Relaxed crystal structures

Y2Nb3Si4 (Pnma), relaxed in r2SCAN:
{"group": "Pnma", "cell": {"a": 6.868, "b": 13.383, "c": 7.087}, "sites": [["Y", "8d", 0.0049, 0.0968, 0.8283], ["Nb", "8d", 0.1633, 0.1262, 0.3234], ["Nb", "4c", 0.3388, 0.25, 0.0097], ["Si", "4c", 0.9598, 0.25, 0.1227], ["Si", "4c", 0.2054, 0.25, 0.623], ["Si", "8d", 0.1608, 0.959, 0.5366]]}

YNi2Si2 (I4/mmm), relaxed in r2SCAN:
{"group": "I4/mmm", "cell": {"a": 3.928, "c": 28.549}, "sites": [["Y", "2a", 0, 0, 0], ["Y", "4e", 0, 0, 0.3328], ["Ni", "8g", 0, 0.5, 0.0837], ["Ni", "4e", 0, 0, 0.208], ["Si", "4d", 0, 0.5, 0.25], ["Si", "4e", 0, 0, 0.1267], ["Si", "4e", 0, 0, 0.4574]]}

YNi2Si2 (P4/nmm), relaxed in r2SCAN:
{"group": "P4/nmm", "origin": 2, "cell": {"a": 3.936, "c": 18.991}, "sites": [["Y", "2c", 0.25, 0.25, 0.8747], ["Y", "2c", 0.25, 0.25, 0.3755], ["Ni", "2a", 0.75, 0.25, 0], ["Ni", "4f", 0.75, 0.25, 0.2506], ["Ni", "2c", 0.25, 0.25, 0.5629], ["Si", "2b", 0.75, 0.25, 0.5], ["Si", "2c", 0.25, 0.25, 0.0615], ["Si", "2c", 0.25, 0.25, 0.1894], ["Si", "2c", 0.25, 0.25, 0.6849]]}

YNi2Si2 (Pbcm), relaxed in r2SCAN:
{"group": "Pbcm", "cell": {"a": 7.663, "b": 7.17, "c": 5.209}, "sites": [["Y", "4d", 0.2446, 0.4079, 0.25], ["Ni", "4d", 0.0847, 1.0445, 0.25], ["Ni", "4c", 0.5738, 0.25, 0], ["Si", "4d", 0.3976, 0.0321, 0.25], ["Si", "4c", 0.9022, 0.25, 0]]}
